Relaxed structures: P4/mmm SrNb4O6(001) on Fm-3m Cu(100)

5 cells of SrNb4O6(001) on 13 of Cu(100), with [2-10] along [015]; the film is strained by −2.2% and −2.2% in the plane and +1.3% along its normal. The learned potential PET-MAD placed the film on the substrate, for up to three pairs of terminations. DFT then relaxed up to 6 Å on each side of the interface, with the rest of the substrate held and the rest of the film rigid, and the same atoms of each slab alone.

The interface (91 Cu, 40 Nb, 60 O and 10 Sr atoms), relaxed in r2SCAN+rVV10:
201
Lattice="-7.5718 -5.0479 0 5.0479 -7.5718 0 0 0 40.96" pbc="T T F"
Cu -2.524 -10.097 6.796
Cu 0 -10.097 6.796
Cu -5.048 -7.573 6.796
Cu -2.524 -7.573 6.796
Cu 0 -7.573 6.796
Cu 2.524 -7.573 6.796
Cu -5.048 -5.049 6.796
Cu -2.524 -5.049 6.796
Cu 0 -5.049 6.796
Cu 2.524 -5.049 6.796
Cu -2.524 -2.525 6.796
Cu 0 -2.525 6.796
Cu 0 -0.001 6.796
Cu -1.263 -11.359 8.514
Cu -3.787 -8.835 8.514
Cu -1.263 -8.835 8.514
Cu 1.261 -8.835 8.514
Cu -6.31 -6.311 8.514
Cu -3.787 -6.311 8.514
Cu -1.263 -6.311 8.514
Cu 1.261 -6.311 8.514
Cu 3.785 -6.311 8.514
Cu -3.787 -3.787 8.514
Cu -1.263 -3.787 8.514
Cu 1.261 -3.787 8.514
Cu -1.263 -1.263 8.514
Cu -2.523 -10.095 10.292
Cu 0.001 -10.095 10.292
Cu -5.047 -7.571 10.292
Cu -2.523 -7.571 10.292
Cu 0.001 -7.571 10.292
Cu 2.525 -7.571 10.292
Cu -7.571 -5.047 10.292
Cu -5.047 -5.047 10.292
Cu -2.523 -5.047 10.292
Cu 0.001 -5.047 10.292
Cu 2.525 -5.047 10.292
Cu -2.523 -2.523 10.292
Cu 0.001 -2.523 10.292
Cu -1.262 -11.358 12.046
Cu -3.786 -8.834 12.046
Cu -1.262 -8.834 12.046
Cu 1.262 -8.834 12.046
Cu -6.31 -6.31 12.046
Cu -3.786 -6.31 12.046
Cu -1.262 -6.31 12.046
Cu 1.262 -6.31 12.046
Cu 3.786 -6.31 12.046
Cu -3.786 -3.786 12.046
Cu -1.262 -3.786 12.046
Cu 1.262 -3.786 12.046
Cu -1.262 -1.262 12.046
Cu -2.54 -10.084 13.809
Cu -0.002 -10.091 13.805
Cu -5.057 -7.587 13.822
Cu -2.538 -7.565 13.818
Cu 0.011 -7.556 13.81
Cu 2.53 -7.551 13.819
Cu -5.057 -5.062 13.804
Cu -2.504 -5.058 13.816
Cu 0.014 -5.043 13.823
Cu 2.514 -5.039 13.825
Cu -2.509 -2.531 13.806
Cu 0.01 -2.537 13.82
Cu -0.011 -0.013 13.816
Cu -1.282 -11.364 15.531
Cu -1.272 -8.811 15.543
Cu 1.281 -8.822 15.539
Cu -3.778 -3.802 15.525
Cu -3.815 -8.828 15.617
Cu -6.315 -6.341 15.595
Cu -3.81 -6.3 15.572
Cu -1.228 -6.325 15.588
Cu 1.273 -6.28 15.627
Cu 3.796 -6.276 15.588
Cu -1.23 -3.796 15.604
Cu -1.276 -1.286 15.575
Cu 1.259 -3.795 15.658
Cu -0.002 -10.103 17.161
Cu -2.508 -5.046 17.242
Cu 0.006 -0.021 17.245
Cu -2.461 -10.077 17.334
Cu -2.546 -7.557 17.268
Cu 0.026 -7.642 17.338
Cu 2.542 -7.555 17.27
Cu -5.057 -4.992 17.31
Cu -2.585 -2.542 17.314
Cu -5.072 -7.512 17.382
Cu 0.012 -5.111 17.422
Cu 2.582 -5.022 17.425
Cu -0.061 -2.538 17.382
Nb -0.104 -10.107 19.788
O -1.887 -9.138 19.809
O 0.857 -8.32 19.811
Nb -3.622 -8.098 19.774
O 3.676 -7.587 19.812
O -5.395 -7.077 19.777
Nb 1.896 -6.585 19.771
O -2.623 -6.319 19.813
O 0.145 -5.541 19.766
O 2.916 -4.811 19.765
Nb -1.635 -4.532 19.777
O -6.128 -4.31 19.817
O -3.373 -3.504 19.819
O -0.599 -2.777 19.776
Nb 0.415 -1.002 19.78
Nb 3.68 -7.58 21.844
Nb -5.401 -7.076 21.831
Nb -2.627 -6.316 21.845
Nb 0.143 -5.557 21.828
Nb 2.922 -4.807 21.826
Nb -0.606 -2.779 21.833
Nb -1.879 -9.095 21.858
Nb 0.902 -8.331 21.858
Nb -6.161 -4.304 21.862
Nb -3.383 -3.539 21.864
O -2.883 -10.863 22.024
O -0.864 -7.326 22.023
O -4.393 -5.309 22.027
O 1.158 -3.794 22.01
O -2.376 -1.772 22.025
Nb -0.105 -10.103 24.047
O -1.873 -9.095 24.049
O 0.902 -8.335 24.049
Nb -3.641 -8.084 24.047
O 3.681 -7.579 24.049
O -5.406 -7.077 24.04
Nb 1.915 -6.567 24.048
O -2.629 -6.318 24.049
O 0.15 -5.558 24.038
O 2.921 -4.802 24.037
Nb -1.617 -4.552 24.047
O -0.608 -2.785 24.04
Nb 0.4 -1.02 24.044
O -6.162 -4.299 24.051
O -3.385 -3.539 24.052
O -2.881 -10.86 26.094
O -0.862 -7.327 26.094
O -4.395 -5.308 26.094
O 1.157 -3.793 26.094
O -2.376 -1.774 26.094
Nb -1.871 -9.093 26.184
Nb 0.904 -8.336 26.183
Nb 3.681 -7.579 26.184
Nb -5.405 -7.074 26.184
Nb -2.63 -6.316 26.183
Nb 0.148 -5.56 26.184
Nb 2.923 -4.802 26.183
Nb -6.163 -4.297 26.183
Nb -3.386 -3.541 26.184
Nb -0.611 -2.783 26.183
Nb -0.105 -10.104 28.162
Nb -3.638 -8.085 28.162
Nb 1.914 -6.57 28.162
Nb -1.619 -4.551 28.162
Nb 0.4 -1.018 28.162
O -1.87 -9.093 28.327
O 0.902 -8.335 28.325
O 3.683 -7.579 28.327
O -5.404 -7.074 28.327
O -2.631 -6.316 28.325
O 0.149 -5.56 28.327
O 2.921 -4.802 28.325
O -6.165 -4.297 28.325
O -3.384 -3.541 28.327
O -0.612 -2.783 28.325
Sr -2.879 -10.855 30.093
Sr -0.86 -7.321 30.093
Sr -4.393 -5.302 30.093
Sr 1.16 -3.787 30.093
Sr -2.374 -1.768 30.093
O -0.111 -10.112 30.302
O -3.645 -8.093 30.302
O 1.908 -6.578 30.302
O -1.626 -4.559 30.302
O 0.394 -1.026 30.302
Nb -0.106 -10.1 32.264
O -1.871 -9.088 32.273
O 0.901 -8.337 32.274
Nb -3.639 -8.081 32.264
O 3.682 -7.574 32.273
O -5.404 -7.069 32.273
Nb 1.913 -6.566 32.264
O -2.633 -6.318 32.274
O 0.148 -5.555 32.273
O 2.92 -4.803 32.274
Nb -1.62 -4.547 32.264
O -6.166 -4.299 32.274
O -3.385 -3.536 32.273
O -0.613 -2.784 32.274
Nb 0.399 -1.014 32.264
Sr -2.876 -10.844 33.954
Sr -0.857 -7.311 33.954
Sr -4.391 -5.291 33.954
Sr 1.162 -3.777 33.954
Sr -2.371 -1.758 33.954
O -0.116 -10.125 34.24
O -3.65 -8.106 34.24
O 1.903 -6.592 34.24
O -1.63 -4.573 34.24
O 0.389 -1.039 34.24

The strained slab of P4/mmm SrNb4O6(001) alone (40 Nb, 60 O and 10 Sr atoms), relaxed in r2SCAN+rVV10:
110
Lattice="-7.5718 -5.0479 0 5.0479 -7.5718 0 0 0 28" pbc="T T F"
O -1.865 -9.094 6.788
O 0.911 -8.337 6.788
O 3.687 -7.58 6.788
O -5.399 -7.075 6.788
O -2.623 -6.318 6.788
O 0.154 -5.561 6.788
O 2.93 -4.804 6.788
O -6.156 -4.299 6.788
O -3.38 -3.542 6.788
O -0.604 -2.784 6.788
Nb -0.099 -10.104 6.89
Nb -3.632 -8.085 6.889
Nb 1.92 -6.571 6.889
Nb -1.613 -4.551 6.889
Nb 0.406 -1.018 6.89
Nb -1.866 -9.094 8.837
Nb 0.911 -8.337 8.837
Nb 3.687 -7.58 8.837
Nb -5.399 -7.076 8.837
Nb -2.623 -6.318 8.837
Nb 0.154 -5.561 8.837
Nb 2.93 -4.804 8.837
Nb -6.156 -4.299 8.837
Nb -3.379 -3.542 8.837
Nb -0.604 -2.785 8.837
O -2.875 -10.861 9.028
O -0.856 -7.328 9.028
O -4.389 -5.309 9.028
O 1.163 -3.794 9.028
O -2.37 -1.775 9.028
O -1.865 -9.095 11.04
O 0.911 -8.337 11.039
O 3.687 -7.58 11.04
O -5.399 -7.075 11.04
O -2.623 -6.318 11.039
O 0.154 -5.561 11.04
O 2.93 -4.804 11.039
O -6.156 -4.299 11.039
O -3.38 -3.542 11.04
O -0.603 -2.785 11.039
Nb -0.099 -10.104 11.055
Nb -3.632 -8.085 11.054
Nb 1.92 -6.571 11.054
Nb -1.613 -4.551 11.054
Nb 0.406 -1.018 11.055
O -2.875 -10.861 13.092
O -0.856 -7.328 13.092
O -4.389 -5.309 13.092
O 1.163 -3.794 13.092
O -2.37 -1.775 13.092
Nb -1.865 -9.094 13.181
Nb 0.91 -8.337 13.181
Nb 3.688 -7.58 13.181
Nb -5.399 -7.075 13.181
Nb -2.624 -6.318 13.181
Nb 0.154 -5.561 13.181
Nb 2.929 -4.803 13.181
Nb -6.157 -4.298 13.181
Nb -3.379 -3.542 13.181
Nb -0.604 -2.784 13.181
Nb -0.099 -10.105 15.159
Nb -3.632 -8.086 15.159
Nb 1.92 -6.571 15.159
Nb -1.613 -4.552 15.159
Nb 0.406 -1.019 15.159
O -1.864 -9.095 15.324
O 0.908 -8.337 15.323
O 3.689 -7.58 15.324
O -5.397 -7.075 15.324
O -2.625 -6.317 15.323
O 0.155 -5.561 15.324
O 2.927 -4.803 15.323
O -6.159 -4.298 15.323
O -3.378 -3.542 15.324
O -0.606 -2.784 15.323
Sr -2.872 -10.856 17.091
Sr -0.853 -7.322 17.091
Sr -4.387 -5.303 17.091
Sr 1.166 -3.789 17.091
Sr -2.368 -1.769 17.091
O -0.105 -10.113 17.299
O -3.639 -8.094 17.299
O 1.914 -6.579 17.299
O -1.619 -4.56 17.299
O 0.4 -1.027 17.299
Nb -0.1 -10.101 19.262
O -1.864 -9.089 19.271
O 0.907 -8.338 19.271
Nb -3.633 -8.082 19.262
O 3.688 -7.575 19.271
O -5.398 -7.07 19.271
Nb 1.92 -6.568 19.262
O -2.626 -6.319 19.271
O 0.155 -5.556 19.271
O 2.926 -4.805 19.271
Nb -1.614 -4.548 19.262
O -6.16 -4.3 19.271
O -3.379 -3.537 19.271
O -0.607 -2.785 19.271
Nb 0.405 -1.015 19.262
Sr -2.87 -10.845 20.951
Sr -0.851 -7.312 20.951
Sr -4.384 -5.293 20.951
Sr 1.168 -3.778 20.951
Sr -2.365 -1.759 20.951
O -0.11 -10.126 21.238
O -3.643 -8.107 21.238
O 1.909 -6.593 21.238
O -1.624 -4.574 21.238
O 0.395 -1.04 21.238

The interface (91 Cu, 40 Nb, 60 O and 10 Sr atoms), relaxed in r2SCAN+rVV10:
201
Lattice="-7.5718 -5.0479 0 5.0479 -7.5718 0 0 0 40.96" pbc="T T F"
Cu -2.524 -10.097 6.58
Cu 0 -10.097 6.58
Cu -5.048 -7.573 6.58
Cu -2.524 -7.573 6.58
Cu 0 -7.573 6.58
Cu 2.524 -7.573 6.58
Cu -5.048 -5.049 6.58
Cu -2.524 -5.049 6.58
Cu 0 -5.049 6.58
Cu 2.524 -5.049 6.58
Cu -2.524 -2.525 6.58
Cu 0 -2.525 6.58
Cu 0 -0.001 6.58
Cu -1.263 -11.359 8.299
Cu -3.787 -8.835 8.299
Cu -1.263 -8.835 8.299
Cu 1.261 -8.835 8.299
Cu -6.31 -6.311 8.299
Cu -3.787 -6.311 8.299
Cu -1.263 -6.311 8.299
Cu 1.261 -6.311 8.299
Cu 3.785 -6.311 8.299
Cu -3.787 -3.787 8.299
Cu -1.263 -3.787 8.299
Cu 1.261 -3.787 8.299
Cu -1.263 -1.263 8.299
Cu -2.523 -10.095 10.076
Cu 0.001 -10.095 10.076
Cu -5.047 -7.571 10.076
Cu -2.523 -7.571 10.076
Cu 0.001 -7.571 10.076
Cu 2.525 -7.571 10.076
Cu -7.571 -5.047 10.076
Cu -5.047 -5.047 10.076
Cu -2.523 -5.047 10.076
Cu 0.001 -5.047 10.076
Cu 2.525 -5.047 10.076
Cu -2.523 -2.523 10.076
Cu 0.001 -2.523 10.076
Cu -1.262 -11.358 11.83
Cu -3.786 -8.834 11.83
Cu -1.262 -8.834 11.83
Cu 1.262 -8.834 11.83
Cu -6.31 -6.31 11.83
Cu -3.786 -6.31 11.83
Cu -1.262 -6.31 11.83
Cu 1.262 -6.31 11.83
Cu 3.786 -6.31 11.83
Cu -3.786 -3.786 11.83
Cu -1.262 -3.786 11.83
Cu 1.262 -3.786 11.83
Cu -1.262 -1.262 11.83
Cu -2.529 -10.101 13.602
Cu -0.004 -10.092 13.599
Cu -5.05 -7.579 13.601
Cu -2.523 -7.573 13.596
Cu 0.004 -7.573 13.604
Cu 2.522 -7.57 13.601
Cu 5.045 -7.572 13.602
Cu -2.524 -5.05 13.601
Cu 0.003 -5.051 13.598
Cu -5.048 -5.05 13.598
Cu 2.526 -5.049 13.605
Cu -2.52 -2.524 13.599
Cu -0.002 -2.522 13.601
Cu -3.799 -3.776 15.345
Cu -1.266 -11.359 15.368
Cu -3.776 -8.835 15.371
Cu -1.277 -8.841 15.357
Cu 1.276 -8.84 15.363
Cu -6.31 -6.307 15.352
Cu -3.79 -6.328 15.358
Cu -1.254 -6.313 15.359
Cu 1.266 -6.302 15.375
Cu 3.784 -6.32 15.371
Cu -1.25 -3.789 15.356
Cu 1.25 -3.795 15.366
Cu -1.267 -1.254 15.376
Cu 0.004 -7.584 17.023
Cu -2.53 -5.05 17.003
Cu -2.534 -10.113 17.118
Cu -0.015 -10.084 17.107
Cu -5.059 -7.571 17.081
Cu -2.518 -7.579 17.149
Cu 2.528 -7.574 17.149
Cu -7.555 -5.058 17.115
Cu -5.039 -5.04 17.095
Cu 2.523 -5.041 17.074
Cu -2.526 -2.543 17.098
Cu 0.001 -2.523 17.075
Cu -0.007 -5.052 17.194
Sr -4.821 -8.928 19.95
Sr -2.893 -5.529 19.919
Sr -1.224 -11.248 19.976
Sr 0.55 -7.512 19.951
O 3.091 -7.167 20.001
O -5.355 -6.302 20.037
O -0.342 -5.079 20.048
O -3.567 -2.923 20.048
Sr -1.079 -2.024 19.968
O -2.298 -7.999 20.052
O -3.167 -10.154 21.665
O 0.84 -3.063 21.749
O -0.401 -9.358 21.787
Nb 3.381 -6.844 21.831
O 0.111 -0.295 21.764
Nb -2.167 -8.355 21.903
Nb -5.7 -6.359 21.897
Nb -0.148 -4.832 21.908
Nb -3.683 -2.803 21.938
O 1.63 -5.816 21.956
O -4.714 -4.571 22.047
O 2.368 -8.648 22.105
O -1.914 -3.825 22.053
O -3.968 -7.41 22.173
O -1.149 -6.621 22.192
O 3.467 -6.817 23.845
O -2.166 -8.576 23.884
Sr 0.615 -7.617 23.93
O -5.848 -6.366 23.885
Sr -2.935 -5.581 23.906
O -0.068 -4.753 23.901
O -3.776 -2.822 23.92
Sr -1.418 -11.168 23.98
Sr 2.626 -4.103 23.963
Sr -0.909 -2.06 23.951
O -3.187 -10.154 25.835
O -0.411 -9.395 25.834
O 2.366 -8.64 25.835
O -3.945 -7.375 25.834
O -1.168 -6.621 25.835
O 1.608 -5.861 25.834
O -4.701 -4.602 25.835
O -1.925 -3.842 25.834
O 0.852 -3.087 25.835
O 0.094 -0.309 25.834
Nb -2.178 -8.387 26.001
Nb 3.374 -6.873 26.001
Nb -5.712 -6.368 26.001
Nb -0.159 -4.854 26.001
Nb -3.693 -2.834 26.001
Nb -3.189 -10.153 27.979
Nb -0.41 -9.397 27.977
Nb 2.364 -8.639 27.979
Nb -3.944 -7.378 27.977
Nb -1.17 -6.62 27.979
Nb 1.609 -5.864 27.977
Nb -4.704 -4.6 27.979
Nb -1.925 -3.844 27.977
Nb 0.849 -3.086 27.979
Nb 0.094 -0.311 27.977
O -1.421 -11.163 28.07
O 0.598 -7.63 28.07
O -2.936 -5.611 28.07
O 2.617 -4.096 28.07
O -0.917 -2.077 28.07
O -3.188 -10.154 30.127
O -0.41 -9.398 30.127
O 2.365 -8.64 30.127
Nb -2.177 -8.388 30.128
O -3.944 -7.379 30.127
Nb 3.375 -6.874 30.128
O -1.169 -6.621 30.127
Nb -5.711 -6.369 30.128
O 1.609 -5.865 30.127
Nb -0.158 -4.855 30.128
O -4.702 -4.602 30.127
O -1.924 -3.846 30.127
O 0.85 -3.087 30.127
Nb -3.692 -2.836 30.128
O 0.095 -0.312 30.127
O -1.419 -11.164 32.142
O 0.6 -7.631 32.142
O -2.934 -5.612 32.142
O 2.619 -4.097 32.142
O -0.914 -2.078 32.142
Nb -3.189 -10.157 32.341
Nb -0.409 -9.398 32.34
Nb 2.363 -8.642 32.341
Nb -3.943 -7.379 32.34
Nb -1.17 -6.623 32.341
Nb 1.61 -5.864 32.34
Nb -4.704 -4.604 32.341
Nb -1.924 -3.845 32.34
Nb 0.849 -3.09 32.341
Nb 0.096 -0.312 32.34
Nb -2.175 -8.382 34.271
Nb 3.377 -6.868 34.271
Nb -5.709 -6.363 34.271
Nb -0.156 -4.848 34.271
Nb -3.69 -2.829 34.271
O -3.189 -10.15 34.4
O -0.41 -9.395 34.399
O 2.363 -8.636 34.4
O -3.944 -7.376 34.399
O -1.17 -6.617 34.4
O 1.609 -5.862 34.399
O -4.704 -4.597 34.4
O -1.924 -3.842 34.399
O 0.849 -3.083 34.4
O 0.095 -0.309 34.399

The strained slab of P4/mmm SrNb4O6(001) alone (40 Nb, 60 O and 10 Sr atoms), relaxed in r2SCAN+rVV10:
110
Lattice="-7.5718 -5.0479 0 5.0479 -7.5718 0 0 0 28" pbc="T T F"
O -2.272 -8.093 6.836
O 3.656 -7.094 6.79
O -0.482 -4.966 6.843
O -3.514 -3.054 6.847
O -5.564 -6.281 6.853
Sr -1.442 -11.35 6.997
Sr -4.854 -8.944 6.994
Sr 0.389 -7.513 6.974
Sr -2.964 -5.581 7.017
Sr -1.058 -2.097 6.992
O 1.619 -5.827 8.495
O -3.197 -10.147 8.619
O -0.442 -9.42 8.553
O 0.823 -3.077 8.601
O 2.294 -8.61 8.693
Nb 3.343 -6.863 8.688
Nb -2.185 -8.394 8.771
Nb -5.737 -6.368 8.809
Nb -0.171 -4.835 8.757
Nb -3.724 -2.823 8.765
O -3.962 -7.392 8.884
O -1.14 -6.641 8.93
O -4.728 -4.596 8.878
O 0.089 -0.334 8.853
O -1.921 -3.819 8.957
O -2.148 -8.513 10.719
O 3.318 -6.824 10.667
O 0.005 -4.849 10.709
O -3.771 -2.737 10.723
O -5.748 -6.45 10.75
Sr -2.939 -5.613 10.912
Sr -0.924 -2.075 10.937
Sr -1.426 -11.174 10.953
Sr 0.599 -7.628 10.963
Sr 2.624 -4.101 10.974
O -3.183 -10.163 12.688
O -0.408 -9.403 12.688
O 2.369 -8.649 12.688
O -3.941 -7.384 12.688
O -1.164 -6.629 12.688
O 1.611 -5.87 12.688
O -4.698 -4.61 12.688
O -1.922 -3.851 12.688
O 0.855 -3.096 12.688
O 0.097 -0.317 12.688
Nb -2.175 -8.396 12.854
Nb 3.378 -6.881 12.854
Nb -5.708 -6.377 12.854
Nb -0.156 -4.862 12.854
Nb -3.689 -2.843 12.854
Nb -3.186 -10.162 14.832
Nb -0.407 -9.406 14.831
Nb 2.367 -8.647 14.832
Nb -3.941 -7.386 14.831
Nb -1.167 -6.628 14.832
Nb 1.612 -5.872 14.831
Nb -4.7 -4.609 14.832
Nb -1.922 -3.853 14.831
Nb 0.853 -3.095 14.832
Nb 0.098 -0.32 14.831
O -1.418 -11.172 14.923
O 0.601 -7.638 14.923
O -2.932 -5.619 14.923
O 2.62 -4.105 14.923
O -0.913 -2.086 14.923
O -3.185 -10.163 16.98
O -0.407 -9.407 16.98
O 2.368 -8.648 16.98
Nb -2.174 -8.397 16.981
O -3.94 -7.388 16.98
Nb 3.378 -6.882 16.981
O -1.166 -6.629 16.98
Nb -5.708 -6.378 16.981
O 1.612 -5.873 16.98
Nb -0.155 -4.863 16.981
O -4.699 -4.61 16.98
O -1.921 -3.854 16.98
O 0.853 -3.096 16.98
Nb -3.689 -2.844 16.981
O 0.098 -0.321 16.98
O -1.416 -11.173 18.995
O 0.603 -7.64 18.995
O -2.93 -5.62 18.995
O 2.622 -4.106 18.995
O -0.911 -2.087 18.995
Nb -3.186 -10.165 19.195
Nb -0.406 -9.406 19.194
Nb 2.366 -8.651 19.195
Nb -3.939 -7.387 19.194
Nb -1.167 -6.632 19.195
Nb 1.613 -5.873 19.194
Nb -4.701 -4.613 19.195
Nb -1.92 -3.854 19.194
Nb 0.852 -3.098 19.195
Nb 0.099 -0.32 19.194
Nb -2.172 -8.39 21.124
Nb 3.381 -6.876 21.124
Nb -5.705 -6.371 21.124
Nb -0.153 -4.857 21.124
Nb -3.686 -2.838 21.124
O -3.186 -10.159 21.253
O -0.407 -9.404 21.252
O 2.366 -8.644 21.253
O -3.94 -7.384 21.252
O -1.167 -6.625 21.253
O 1.612 -5.87 21.252
O -4.701 -4.606 21.253
O -1.921 -3.851 21.252
O 0.852 -3.092 21.253
O 0.098 -0.317 21.252
